Relaxed crystal structures

LaNi2Ge3 (I4/mmm), relaxed in r2SCAN:
{"group": "I4/mmm", "cell": {"a": 4.159, "c": 24.354}, "sites": [["La", "4e", 0, 0, 0.1526], ["Ni", "4d", 0, 0.5, 0.25], ["Ni", "4e", 0, 0, 0.4025], ["Ge", "4e", 0, 0, 0.3009], ["Ge", "8g", 0, 0.5, 0.0507]]}

LaPt2Ge3 (I4/mmm), relaxed in r2SCAN:
{"group": "I4/mmm", "cell": {"a": 4.313, "c": 25.508}, "sites": [["La", "4e", 0, 0, 0.1499], ["Pt", "4d", 0, 0.5, 0.25], ["Pt", "4e", 0, 0, 0.402], ["Ge", "4e", 0, 0, 0.304], ["Ge", "8g", 0, 0.5, 0.0484]]}

LaPd2Ge3 (I4/mmm), relaxed in r2SCAN:
{"group": "I4/mmm", "cell": {"a": 4.322, "c": 25.376}, "sites": [["La", "4e", 0, 0, 0.15], ["Pd", "4d", 0, 0.5, 0.25], ["Pd", "4e", 0, 0, 0.4023], ["Ge", "4e", 0, 0, 0.3028], ["Ge", "8g", 0, 0.5, 0.0484]]}

ZrNi2Ge3 (I4/mmm), relaxed in r2SCAN:
{"group": "I4/mmm", "cell": {"a": 3.917, "c": 23.904}, "sites": [["Zr", "4e", 0, 0, 0.1538], ["Ni", "4d", 0, 0.5, 0.25], ["Ni", "4e", 0, 0, 0.3993], ["Ge", "4e", 0, 0, 0.3044], ["Ge", "8g", 0, 0.5, 0.0519]]}

CaNi2Ge3 (I4/mmm), relaxed in r2SCAN:
{"group": "I4/mmm", "cell": {"a": 4.101, "c": 23.821}, "sites": [["Ca", "4e", 0, 0, 0.152], ["Ni", "4d", 0, 0.5, 0.25], ["Ni", "4e", 0, 0, 0.4009], ["Ge", "4e", 0, 0, 0.3004], ["Ge", "8g", 0, 0.5, 0.0519]]}

PdGe (Pnma), relaxed in revTPSS:
{"group": "Pnma", "cell": {"a": 5.739, "b": 3.537, "c": 6.212}, "sites": [["Pd", "4c", 0.0072, 0.25, 0.1871], ["Ge", "4c", 0.1819, 0.25, 0.579]]}

LaPd2Ge3 (I4/mmm), relaxed in revTPSS:
{"group": "I4/mmm", "cell": {"a": 4.258, "c": 25.518}, "sites": [["La", "4e", 0, 0, 0.1496], ["Pd", "4d", 0, 0.5, 0.25], ["Pd", "4e", 0, 0, 0.4012], ["Ge", "4e", 0, 0, 0.3036], ["Ge", "8g", 0, 0.5, 0.0483]]}
